Relaxed structures: P4/mmm Ba2Nb5O9(001) on F-43m BAs(100)

5 cells of Ba2Nb5O9(001) on 8 of BAs(100), with [2-10] along [001]; the film is strained by +2.6% and +2.6% in the plane and −1.5% along its normal. The learned potential PET-MAD placed the film on the substrate, for up to three pairs of terminations. DFT then relaxed up to 6 Å on each side of the interface, with the rest of the substrate held and the rest of the film rigid, and the same atoms of each slab alone.

The interface (80 As, 80 B, 10 Ba, 25 Nb and 45 O atoms), relaxed in r2SCAN+rVV10:
240
Lattice="6.7606 6.7606 0 -6.7606 6.7606 0 0 0 50.4" pbc="T T F"
As -3.383 4.646 6.644
As 3.378 4.646 6.644
As -3.382 8.892 6.644
As 3.379 8.892 6.644
B -4.37 5.006 8.387
B -2.394 5.01 8.389
B 2.39 5.006 8.387
B 4.367 5.01 8.389
B -4.374 8.517 8.381
B -2.389 8.52 8.384
B 2.387 8.517 8.381
B 4.371 8.52 8.384
As -4.964 6.762 9.265
As -1.793 6.765 9.262
As 1.796 6.762 9.265
As 4.967 6.765 9.262
As -1.741 3.385 9.398
As 1.741 3.38 9.4
As -1.741 10.146 9.398
As 1.741 10.141 9.4
B 0 0.001 10.408
B 0 6.762 10.408
B 0 3.382 10.52
B 0 10.142 10.52
B -3.379 6.762 10.639
B 3.382 6.762 10.639
B -3.379 3.38 10.701
B 3.381 3.38 10.701
As 0.001 1.676 11.704
As 0.001 5.089 11.704
As 0.001 8.436 11.704
As 0.001 11.85 11.704
As -3.38 5.082 11.81
As 3.381 5.082 11.81
As -3.38 8.44 11.81
As 3.381 8.44 11.81
B -1.69 1.69 12.948
B 1.69 1.69 12.948
B -5.07 5.07 12.948
B -1.69 5.07 12.948
B 1.69 5.07 12.948
B 5.07 5.07 12.948
B -1.69 8.451 12.948
B 1.69 8.451 12.948
As -1.69 3.38 14.143
As 1.69 3.38 14.143
As -5.07 6.761 14.143
As -1.69 6.761 14.143
As 1.69 6.761 14.143
As 5.07 6.761 14.143
As -1.69 10.141 14.143
As 1.69 10.141 14.143
B 0 0 15.338
B -3.38 3.38 15.338
B 0 3.38 15.338
B 3.38 3.38 15.338
B -3.38 6.761 15.338
B 0 6.761 15.338
B 3.38 6.761 15.338
B 0 10.141 15.338
As 0 1.69 16.533
As -3.38 5.07 16.533
As 0 5.07 16.533
As 3.38 5.07 16.533
As -3.38 8.451 16.533
As 0 8.451 16.533
As 3.38 8.451 16.533
As 0 11.831 16.533
B -1.69 1.69 17.728
B 1.69 1.69 17.728
B -5.07 5.07 17.728
B -1.69 5.07 17.728
B 1.69 5.07 17.728
B 5.07 5.07 17.728
B -1.69 8.451 17.728
B 1.69 8.451 17.728
As -1.69 3.38 18.923
As 1.69 3.38 18.923
As -5.07 6.761 18.923
As -1.69 6.761 18.923
As 1.69 6.761 18.923
As 5.07 6.761 18.923
As -1.69 10.141 18.923
As 1.69 10.141 18.923
B 0 0 20.118
B -3.38 3.38 20.118
B 0 3.38 20.118
B 3.38 3.38 20.118
B -3.38 6.761 20.118
B 0 6.761 20.118
B 3.38 6.761 20.118
B 0 10.141 20.118
As 0 1.69 21.314
As -3.38 5.07 21.314
As 0 5.07 21.314
As 3.38 5.07 21.314
As -3.38 8.451 21.314
As 0 8.451 21.314
As 3.38 8.451 21.314
As 0 11.831 21.314
B -1.69 1.69 22.509
B 1.69 1.69 22.509
B -5.07 5.07 22.509
B -1.69 5.07 22.509
B 1.69 5.07 22.509
B 5.07 5.07 22.509
B -1.69 8.451 22.509
B 1.69 8.451 22.509
As -1.69 3.38 23.704
As 1.69 3.38 23.704
As -5.07 6.761 23.704
As -1.69 6.761 23.704
As 1.69 6.761 23.704
As 5.07 6.761 23.704
As -1.69 10.141 23.704
As 1.69 10.141 23.704
B 0 0 24.899
B -3.38 3.38 24.899
B 0 3.38 24.899
B 3.38 3.38 24.899
B -3.38 6.761 24.899
B 0 6.761 24.899
B 3.38 6.761 24.899
B 0 10.141 24.899
As -3.376 5.07 26.045
As 3.377 5.068 26.04
As 0.003 1.692 26.109
As 0.001 5.066 26.073
As -3.383 8.448 26.143
As -0.003 8.445 26.108
As 3.379 8.45 26.139
As 0.001 11.837 26.074
B 1.723 5.042 27.23
B -5.034 5.096 27.23
B -1.714 5.061 27.241
B 5.032 5.082 27.229
B -1.652 1.693 27.339
B -1.656 8.438 27.349
B 1.653 8.441 27.348
B 1.653 1.689 27.357
As -1.718 3.403 28.514
As 1.708 3.408 28.528
As -5.045 6.734 28.527
As -1.718 6.716 28.527
As 1.701 6.699 28.501
As 5.043 6.738 28.499
As -1.728 10.171 28.491
As 1.694 10.182 28.486
B -0.008 4.229 29.246
B -0.013 11.019 29.207
B -0.008 12.669 29.233
B -0.006 5.9 29.252
B -3.385 3.401 29.749
B 3.395 6.731 29.737
B -3.382 6.715 29.783
B -3.374 10.144 29.78
As 3.095 8.453 30.821
As -3.239 8.427 30.936
As -3.44 5.031 30.984
As 3.499 5.075 30.967
Ba -0.094 9.541 31.832
Ba -1.25 4.635 33.418
Ba -5.106 6.225 33.491
Ba 2.813 3.339 33.613
Ba 4.134 7.287 33.569
O 0.321 1.733 33.821
O -0.743 11.173 33.76
O 1.566 5.6 33.907
O -2.438 6.879 33.902
O 3.302 9.798 33.913
O 3.864 5.147 35.569
Nb -1.052 11.421 35.588
Nb 0.177 1.968 35.684
Nb 1.437 6.096 35.671
O 6.4 6.454 35.681
Nb -2.466 7.43 35.658
O 2.292 7.784 35.7
O -4.353 7.874 35.679
O -1.814 9.204 35.65
Nb 2.884 10.096 35.68
O -1.646 2.398 35.802
O 0.899 3.724 35.782
O -3.121 5.065 35.815
O -0.386 6.53 35.811
O 1.066 10.612 35.771
O 0.37 1.651 37.633
O 1.731 5.726 37.594
O -2.389 7.15 37.624
O 3.052 9.745 37.635
O -1.009 11.173 37.59
Ba 2.985 3.206 37.722
Ba -5.129 5.912 37.731
Ba 4.323 7.208 37.728
Ba 0.266 8.646 37.732
Ba -1.108 4.532 37.753
O -1.723 2.44 39.582
O 0.983 3.791 39.583
O -3.073 5.143 39.583
O 3.686 5.144 39.582
O -0.371 6.496 39.582
O 6.392 6.496 39.583
O -4.427 7.848 39.582
O 2.336 7.848 39.583
O -1.721 9.2 39.583
O 0.981 10.552 39.582
Nb 0.309 1.765 39.728
Nb 1.661 5.821 39.728
Nb -2.395 7.173 39.728
Nb 3.014 9.877 39.728
Nb -1.043 11.23 39.728
O 3.013 3.115 41.639
O -1.043 4.467 41.639
O -5.1 5.819 41.639
O 4.365 7.171 41.639
O 0.309 8.523 41.639
Nb -1.722 2.44 41.726
Nb 0.984 3.785 41.727
Nb -3.072 5.138 41.727
Nb 3.686 5.144 41.726
Nb -0.37 6.497 41.726
Nb 6.392 6.49 41.727
Nb -4.426 7.849 41.726
Nb 2.336 7.842 41.727
Nb -1.72 9.194 41.727
Nb 0.982 10.553 41.726
Nb 0.317 1.771 43.63
Nb 1.669 5.827 43.63
Nb -2.388 7.179 43.63
Nb 3.021 9.883 43.63
Nb -1.036 11.236 43.63
O -1.724 2.44 43.758
O 0.981 3.79 43.759
O -3.076 5.142 43.759
O 3.685 5.144 43.758
O -0.372 6.496 43.758
O 6.389 6.494 43.759
O -4.428 7.848 43.758
O 2.333 7.846 43.759
O -1.723 9.198 43.759
O 0.981 10.553 43.758

The strained slab of P4/mmm Ba2Nb5O9(001) alone (10 Ba, 25 Nb and 45 O atoms), relaxed in r2SCAN+rVV10:
80
Lattice="6.7606 6.7606 0 -6.7606 6.7606 0 0 0 24" pbc="T T F"
O 0.295 1.732 6.996
O 1.647 5.788 6.996
O -2.41 7.141 6.996
O 2.999 9.845 6.996
O -1.058 11.197 6.996
Ba 2.993 3.09 7.144
Ba -1.063 4.442 7.144
Ba -5.119 5.794 7.144
Ba 4.346 7.146 7.144
Ba 0.289 8.498 7.144
Nb 0.29 1.736 8.924
O -1.736 2.411 8.906
O 0.966 3.763 8.906
O -3.09 5.115 8.906
O 3.673 5.115 8.906
Nb 1.642 5.793 8.924
O -0.383 6.468 8.906
O 6.374 6.467 8.906
Nb -2.414 7.145 8.924
O -4.44 7.82 8.906
O 2.318 7.82 8.906
O -1.738 9.172 8.906
Nb 2.994 9.849 8.924
O 0.969 10.524 8.906
Nb -1.062 11.201 8.924
O 0.293 1.735 10.876
O 1.645 5.791 10.876
O -2.411 7.143 10.876
O 2.997 9.848 10.876
O -1.059 11.2 10.876
Ba 2.996 3.086 11.077
Ba -1.061 4.439 11.077
Ba -5.117 5.791 11.077
Ba 4.348 7.143 11.077
Ba 0.291 8.495 11.077
O -1.739 2.41 12.85
O 0.968 3.761 12.851
O -3.089 5.113 12.851
O 3.67 5.114 12.85
O -0.387 6.466 12.85
O 6.376 6.466 12.851
O -4.443 7.818 12.85
O 2.32 7.818 12.851
O -1.737 9.17 12.851
O 0.965 10.522 12.85
Nb 0.293 1.735 12.996
Nb 1.646 5.791 12.996
Nb -2.411 7.143 12.996
Nb 2.998 9.848 12.996
Nb -1.059 11.2 12.996
O 2.997 3.085 14.907
O -1.059 4.437 14.907
O -5.116 5.789 14.907
O 4.349 7.141 14.907
O 0.293 8.493 14.907
Nb -1.738 2.41 14.994
Nb 0.968 3.755 14.995
Nb -3.088 5.107 14.995
Nb 3.67 5.114 14.994
Nb -0.386 6.467 14.994
Nb 6.376 6.46 14.995
Nb -4.442 7.819 14.994
Nb 2.32 7.812 14.995
Nb -1.736 9.164 14.995
Nb 0.966 10.523 14.994
Nb 0.301 1.741 16.898
Nb 1.653 5.797 16.898
Nb -2.404 7.149 16.898
Nb 3.005 9.853 16.898
Nb -1.051 11.206 16.898
O -1.74 2.41 17.026
O 0.965 3.76 17.027
O -3.091 5.112 17.027
O 3.669 5.114 17.026
O -0.387 6.466 17.026
O 6.373 6.464 17.027
O -4.444 7.819 17.026
O 2.317 7.816 17.027
O -1.739 9.168 17.027
O 0.965 10.523 17.026

The strained slab of P4/mmm Ba2Nb5O9(001) alone (10 Ba, 25 Nb and 45 O atoms), relaxed in r2SCAN+rVV10:
80
Lattice="6.7606 6.7606 0 -6.7606 6.7606 0 0 0 24" pbc="T T F"
O 1.426 2.478 6.997
O -2.63 3.83 6.997
O 0.074 5.183 6.997
O -3.982 6.535 6.997
O 2.778 6.534 6.997
O -1.278 7.887 6.997
O 5.482 7.887 6.997
O 1.426 9.239 6.997
O -2.631 10.591 6.997
O 0.074 11.943 6.997
Nb -0.601 3.155 7.108
Nb 4.806 5.859 7.106
Nb 0.751 7.211 7.107
Nb -3.306 8.563 7.107
Nb 2.104 11.266 7.106
Nb 1.425 2.478 9.023
Nb -2.637 3.832 9.023
Nb 0.076 5.187 9.023
Nb -3.98 6.537 9.023
Nb 2.779 6.534 9.023
Nb -1.281 7.887 9.023
Nb 5.483 7.886 9.023
Nb 1.429 9.246 9.023
Nb -2.628 10.595 9.023
Nb 0.072 11.944 9.022
O 2.103 4.507 9.095
O -1.954 5.859 9.095
O -6.01 7.21 9.094
O 3.454 8.563 9.095
O -0.602 9.915 9.094
Nb -0.602 3.153 11.012
Nb 4.806 5.858 11.013
Nb 0.749 7.209 11.012
Nb -3.307 8.562 11.012
Nb 2.102 11.266 11.013
O 1.426 2.479 11.156
O -2.629 3.831 11.157
O 0.074 5.182 11.156
O -3.983 6.535 11.156
O 2.778 6.535 11.156
O -1.277 7.887 11.156
O 5.483 7.887 11.156
O 1.426 9.238 11.156
O -2.63 10.59 11.156
O 0.074 11.944 11.156
Ba 2.105 4.509 12.966
Ba -1.951 5.862 12.966
Ba -6.008 7.214 12.966
Ba 3.457 8.566 12.966
Ba -0.599 9.918 12.966
O -0.606 3.15 13.121
O 4.803 5.854 13.121
O 0.746 7.206 13.121
O -3.31 8.558 13.121
O 2.098 11.262 13.121
O 1.427 2.482 15.09
Nb -0.6 3.155 15.081
O -2.629 3.834 15.09
O 0.076 5.177 15.089
Nb 4.809 5.859 15.081
O -3.98 6.529 15.089
O 2.779 6.538 15.09
Nb 0.752 7.211 15.081
O -1.277 7.891 15.09
O 5.485 7.881 15.089
Nb -3.304 8.563 15.081
O 1.428 9.233 15.089
O -2.628 10.585 15.089
Nb 2.105 11.268 15.081
O 0.075 11.947 15.09
Ba 2.111 4.511 16.825
Ba -1.946 5.863 16.825
Ba -6.002 7.215 16.825
Ba 3.463 8.567 16.825
Ba -0.593 9.919 16.825
O -0.613 3.143 17.022
O 4.796 5.848 17.022
O 0.739 7.2 17.022
O -3.317 8.552 17.022
O 2.091 11.256 17.022

The interface (80 As, 80 B, 10 Ba, 25 Nb and 45 O atoms), relaxed in r2SCAN+rVV10:
240
Lattice="6.7606 6.7606 0 -6.7606 6.7606 0 0 0 50.4" pbc="T T F"
As -3.383 4.646 6.875
As 3.378 4.646 6.875
As -3.382 8.892 6.875
As 3.379 8.892 6.875
B -4.37 5.006 8.618
B -2.394 5.01 8.62
B 2.39 5.006 8.618
B 4.367 5.01 8.62
B -4.374 8.517 8.612
B -2.389 8.52 8.615
B 2.387 8.517 8.612
B 4.371 8.52 8.615
As -4.964 6.762 9.496
As -1.793 6.765 9.493
As 1.796 6.762 9.496
As 4.967 6.765 9.493
As -1.741 3.385 9.63
As 1.741 3.38 9.631
As -1.741 10.146 9.63
As 1.741 10.141 9.631
B 0 0.001 10.639
B 0 6.762 10.639
B 0 3.382 10.751
B 0 10.142 10.751
B -3.379 3.38 10.932
B 3.381 3.38 10.932
B -3.379 6.762 10.87
B 3.382 6.762 10.87
As 0.001 1.676 11.935
As 0.001 5.089 11.935
As 0.001 8.436 11.935
As 0.001 11.85 11.935
As -3.38 5.082 12.041
As 3.381 5.082 12.041
As -3.38 8.44 12.041
As 3.381 8.44 12.041
B -1.69 1.69 13.179
B 1.69 1.69 13.179
B -5.07 5.07 13.179
B -1.69 5.07 13.179
B 1.69 5.07 13.179
B 5.07 5.07 13.179
B -1.69 8.451 13.179
B 1.69 8.451 13.179
As -1.69 3.38 14.374
As 1.69 3.38 14.374
As -5.07 6.761 14.374
As -1.69 6.761 14.374
As 1.69 6.761 14.374
As 5.07 6.761 14.374
As -1.69 10.141 14.374
As 1.69 10.141 14.374
B 0 0 15.569
B -3.38 3.38 15.569
B 0 3.38 15.569
B 3.38 3.38 15.569
B -3.38 6.761 15.569
B 0 6.761 15.569
B 3.38 6.761 15.569
B 0 10.141 15.569
As 0 1.69 16.764
As -3.38 5.07 16.764
As 0 5.07 16.764
As 3.38 5.07 16.764
As -3.38 8.451 16.764
As 0 8.451 16.764
As 3.38 8.451 16.764
As 0 11.831 16.764
B -1.69 1.69 17.959
B 1.69 1.69 17.959
B -5.07 5.07 17.959
B -1.69 5.07 17.959
B 1.69 5.07 17.959
B 5.07 5.07 17.959
B -1.69 8.451 17.959
B 1.69 8.451 17.959
As -1.69 3.38 19.155
As 1.69 3.38 19.155
As -5.07 6.761 19.155
As -1.69 6.761 19.155
As 1.69 6.761 19.155
As 5.07 6.761 19.155
As -1.69 10.141 19.155
As 1.69 10.141 19.155
B 0 0 20.35
B -3.38 3.38 20.35
B 0 3.38 20.35
B 3.38 3.38 20.35
B -3.38 6.761 20.35
B 0 6.761 20.35
B 3.38 6.761 20.35
B 0 10.141 20.35
As 0 1.69 21.545
As -3.38 5.07 21.545
As 0 5.07 21.545
As 3.38 5.07 21.545
As -3.38 8.451 21.545
As 0 8.451 21.545
As 3.38 8.451 21.545
As 0 11.831 21.545
B -1.69 1.69 22.74
B 1.69 1.69 22.74
B -5.07 5.07 22.74
B -1.69 5.07 22.74
B 1.69 5.07 22.74
B 5.07 5.07 22.74
B -1.69 8.451 22.74
B 1.69 8.451 22.74
As -1.69 3.38 23.935
As 1.69 3.38 23.935
As -5.07 6.761 23.935
As -1.69 6.761 23.935
As 1.69 6.761 23.935
As 5.07 6.761 23.935
As -1.69 10.141 23.935
As 1.69 10.141 23.935
B 0 0 25.13
B -3.38 3.38 25.13
B 0 3.38 25.13
B 3.38 3.38 25.13
B -3.38 6.761 25.13
B 0 6.761 25.13
B 3.38 6.761 25.13
B 0 10.141 25.13
As 0.007 1.701 26.316
As -0.017 5.063 26.337
As -0.007 8.445 26.313
As -3.377 8.45 26.283
As 3.39 8.452 26.261
As -0.007 11.833 26.332
As -3.384 5.072 26.378
As 3.38 5.067 26.373
B 1.74 8.429 27.43
B -1.728 8.424 27.491
B -5.024 8.482 27.478
B 5.036 8.481 27.457
B -1.663 5.054 27.6
B 1.639 5.051 27.553
B -1.65 11.843 27.583
B 1.642 11.842 27.565
As -5.096 6.809 28.732
As 1.694 6.779 28.675
As 5.07 6.831 28.728
As -1.685 10.111 28.746
As 1.68 10.087 28.689
As -1.717 3.329 28.774
As 1.684 3.362 28.765
As -1.702 6.769 28.775
B -0.013 0.895 29.51
B 0.022 7.6 29.536
B 0.006 9.251 29.485
B -0.012 2.542 29.573
B 3.341 6.792 29.879
B 3.381 3.408 29.971
B -3.406 6.749 29.956
B 3.335 10.085 29.951
As -3.812 5.021 30.98
As 3.822 5.152 30.97
As -3.356 8.457 31.037
As 2.879 8.386 31.071
Nb 4.747 5.758 33.419
Nb 2.127 11.348 33.442
O 1.41 2.486 33.52
Nb -0.591 3.108 33.502
O -2.59 3.794 33.494
O 0.081 5.183 33.465
O 2.743 6.533 33.51
O -3.97 6.57 33.504
Nb 0.794 7.316 33.483
O -1.226 7.88 33.521
O 5.464 7.857 33.469
Nb -3.303 8.545 33.516
O 1.407 9.325 33.514
O -2.639 10.526 33.51
O 0.06 11.948 33.474
Nb 0.074 5.173 35.448
Nb 1.377 2.487 35.52
Nb -2.605 3.834 35.486
Nb -3.987 6.507 35.526
Nb 2.768 6.535 35.505
Nb -1.24 7.883 35.521
Nb 5.483 7.912 35.481
Nb 1.43 9.212 35.523
Nb -2.624 10.626 35.53
Nb 0.07 11.947 35.491
O 2.102 4.506 35.571
O -1.95 5.86 35.56
O -6.016 7.207 35.565
O 3.455 8.564 35.565
O -0.598 9.921 35.581
Nb -0.606 3.155 37.475
Nb 4.814 5.859 37.477
Nb 0.748 7.207 37.48
Nb -3.302 8.56 37.474
Nb 2.097 11.272 37.477
O -2.636 3.828 37.636
O 0.074 5.182 37.624
O -3.982 6.532 37.644
O 2.782 6.535 37.645
O 5.478 7.889 37.632
O -2.63 10.594 37.647
O 0.075 11.948 37.635
O 1.431 2.479 37.653
O -1.284 7.886 37.656
O 1.427 9.238 37.651
Ba 2.106 4.511 39.449
Ba -1.951 5.863 39.449
Ba -6.007 7.215 39.449
Ba 3.458 8.567 39.449
Ba -0.599 9.919 39.449
O -0.605 3.151 39.605
O 4.803 5.855 39.605
O 0.747 7.208 39.605
O -3.309 8.56 39.605
O 2.099 11.264 39.605
O 1.427 2.483 41.573
Nb -0.599 3.156 41.565
O -2.629 3.835 41.573
O 0.077 5.178 41.573
Nb 4.809 5.861 41.565
O -3.98 6.53 41.573
O 2.78 6.54 41.573
Nb 0.753 7.213 41.565
O -1.277 7.892 41.573
O 5.485 7.882 41.573
Nb -3.303 8.565 41.565
O 1.429 9.234 41.573
O -2.628 10.586 41.573
Nb 2.105 11.269 41.565
O 0.075 11.948 41.573
Ba 2.111 4.512 43.308
Ba -1.945 5.864 43.308
Ba -6.001 7.216 43.308
Ba 3.464 8.568 43.308
Ba -0.593 9.921 43.308
O -0.612 3.145 43.505
O 4.796 5.849 43.505
O 0.74 7.201 43.505
O -3.317 8.553 43.505
O 2.092 11.257 43.505
